Relaxed structures: Im-3m K(110) on Fm-3m NaF(100)

5 cells of K(110) on 10 of NaF(100), with [1-1-3] along [010]; the film is strained by +3.6% and +0.2% in the plane and −1.9% along its normal. The learned potential PET-MAD placed the film on the substrate, for up to three pairs of terminations. DFT then relaxed up to 6 Å on each side of the interface, with the rest of the substrate held and the rest of the film rigid, and the same atoms of each slab alone.

The interface (F80K20Na80), relaxed in r2SCAN+rVV10:
180
Lattice="-6.4288 6.4288 0 -9.6432 -6.4288 0 0 0 43.2" pbc="T T F"
F -9.641 -3.216 6.742
F -6.427 -3.216 6.742
F -12.855 -0.002 6.742
F -9.641 -0.002 6.742
F -6.427 -0.002 6.742
F -3.212 -0.002 6.742
F -9.641 3.213 6.742
F -6.427 3.213 6.742
F -3.212 3.213 6.742
F -6.427 6.427 6.742
Na -8.035 -4.824 6.778
Na -11.25 -1.61 6.778
Na -8.035 -1.61 6.778
Na -4.821 -1.61 6.778
Na -11.25 1.604 6.778
Na -8.035 1.604 6.778
Na -4.821 1.604 6.778
Na -1.607 1.604 6.778
Na -8.035 4.819 6.778
Na -4.821 4.819 6.778
Na -9.637 -6.426 9.052
F -11.243 -4.818 9.058
F -8.028 -4.818 9.058
Na -12.852 -3.212 9.052
Na -9.637 -3.212 9.052
Na -6.423 -3.212 9.052
F -14.457 -1.604 9.058
F -11.243 -1.604 9.058
F -8.028 -1.604 9.058
F -4.814 -1.604 9.058
Na -12.852 0.003 9.052
Na -9.637 0.003 9.052
Na -6.423 0.003 9.052
Na -3.209 0.003 9.052
F -11.243 1.611 9.058
F -8.028 1.611 9.058
F -4.814 1.611 9.058
Na -9.637 3.217 9.052
Na -6.423 3.217 9.052
F -8.028 4.825 9.058
Na -8.036 -4.822 11.346
F -9.643 -3.214 11.346
F -6.429 -3.214 11.346
Na -11.25 -1.607 11.346
Na -8.036 -1.607 11.346
Na -4.822 -1.607 11.346
F -12.857 0 11.346
F -9.643 0 11.346
F -6.429 0 11.346
F -3.214 0 11.346
F 0 0 11.346
Na -11.25 1.607 11.346
Na -8.036 1.607 11.346
Na -4.822 1.607 11.346
Na -1.607 1.607 11.346
F -9.643 3.214 11.346
F -6.429 3.214 11.346
F -3.214 3.214 11.346
Na -8.036 4.822 11.346
Na -4.822 4.822 11.346
F -8.036 -4.822 13.619
Na -9.643 -3.214 13.619
Na -6.429 -3.214 13.619
F -11.25 -1.607 13.619
F -8.036 -1.607 13.619
F -4.822 -1.607 13.619
Na -12.857 0 13.619
Na -9.643 0 13.619
Na -6.429 0 13.619
Na -3.214 0 13.619
Na 0 0 13.619
F -11.25 1.607 13.619
F -8.036 1.607 13.619
F -4.822 1.607 13.619
F -1.607 1.607 13.619
Na -9.643 3.214 13.619
Na -6.429 3.214 13.619
Na -3.214 3.214 13.619
F -8.036 4.822 13.619
F -4.822 4.822 13.619
Na -8.036 -4.822 15.892
F -9.643 -3.214 15.892
F -6.429 -3.214 15.892
Na -11.25 -1.607 15.892
Na -8.036 -1.607 15.892
Na -4.822 -1.607 15.892
F -12.857 0 15.892
F -9.643 0 15.892
F -6.429 0 15.892
F -3.214 0 15.892
F 0 0 15.892
Na -11.25 1.607 15.892
Na -8.036 1.607 15.892
Na -4.822 1.607 15.892
Na -1.607 1.607 15.892
F -9.643 3.214 15.892
F -6.429 3.214 15.892
F -3.214 3.214 15.892
Na -8.036 4.822 15.892
Na -4.822 4.822 15.892
Na -9.642 -6.425 18.187
F -11.25 -4.818 18.18
F -8.03 -4.822 18.19
Na -9.639 -3.216 18.17
Na -6.424 -3.212 18.177
F -11.251 -1.609 18.181
F -8.035 -1.605 18.169
F -4.817 -1.605 18.191
Na -12.859 -0.004 18.188
Na -9.647 0.002 18.175
Na -6.428 0.001 18.176
Na -3.211 0.001 18.17
F -11.253 1.607 18.189
F -8.039 1.606 18.195
F -4.823 1.608 18.17
Na -9.644 3.213 18.193
Na -6.434 3.213 18.179
Na -3.218 3.219 18.175
F -8.035 4.822 18.186
F -4.828 4.822 18.195
F -9.628 -3.217 20.449
Na -8.033 -1.598 20.431
F -3.202 0.008 20.449
Na -4.824 1.605 20.432
F -9.637 -6.415 20.492
Na -11.245 -4.804 20.46
Na -8.017 -4.821 20.483
F -6.414 -3.2 20.464
Na -11.254 -1.622 20.462
Na -4.805 -1.595 20.488
F -12.864 -0.017 20.493
F -9.657 -0.001 20.462
F -6.428 0.003 20.467
Na -11.258 1.606 20.478
Na -8.05 1.595 20.496
F -9.643 3.211 20.507
F -6.444 3.204 20.472
F -3.23 3.222 20.462
Na -8.032 4.825 20.469
Na -4.841 4.821 20.498
Na -9.587 -3.203 22.709
Na -6.408 -3.161 22.72
F -8.028 -1.584 22.682
Na -9.695 -0.043 22.723
Na -3.166 0.049 22.699
F -4.83 1.595 22.682
Na -6.461 3.169 22.728
Na -3.258 3.202 22.736
F -8.022 4.829 22.747
Na -9.655 -6.381 22.784
F -11.234 -4.761 22.763
F -7.978 -4.809 22.813
F -11.261 -1.666 22.763
Na -12.85 -0.042 22.779
Na -6.42 -0.003 22.751
F -11.275 1.609 22.772
Na -9.644 3.216 22.813
F -4.773 -1.56 22.862
F -8.076 1.558 22.898
F -4.883 4.808 22.88
K -8.419 0.955 25.85
K -11.11 -3.212 25.93
K -4.173 -0.89 25.9
K -13.105 1.841 25.934
K -5.767 4.61 25.866
K -10.173 -5.811 29.425
K -7.622 -1.902 29.362
K -12.078 -0.63 29.447
K -5.005 1.927 29.372
K -9.521 3.214 29.498
K -11.131 -3.212 33.135
K -4.06 -0.64 33.135
K -8.56 0.646 33.135
K -13.06 1.931 33.135
K -5.988 4.503 33.135
K -10.166 -5.784 36.807
K -7.594 -1.927 36.807
K -12.094 -0.641 36.807
K -5.023 1.93 36.807
K -9.523 3.216 36.807

The strained slab of Im-3m K(110) alone (K20), relaxed in r2SCAN+rVV10:
20
Lattice="-6.4288 6.4288 0 -9.6432 -6.4288 0 0 0 25.6" pbc="T T F"
K -10.912 -3.122 7.302
K -3.857 -0.548 7.338
K -8.349 0.737 7.316
K -12.838 2.003 7.299
K -5.788 4.588 7.348
K -10.169 -5.769 10.984
K -7.606 -1.913 10.963
K -12.107 -0.628 10.969
K -5.044 1.93 11.002
K -9.551 3.226 10.987
K -11.129 -3.196 14.629
K -4.058 -0.624 14.629
K -8.558 0.661 14.629
K -13.058 1.947 14.629
K -5.986 4.519 14.629
K -10.164 -5.769 18.301
K -7.592 -1.911 18.301
K -12.092 -0.626 18.301
K -5.021 1.946 18.301
K -9.521 3.232 18.301
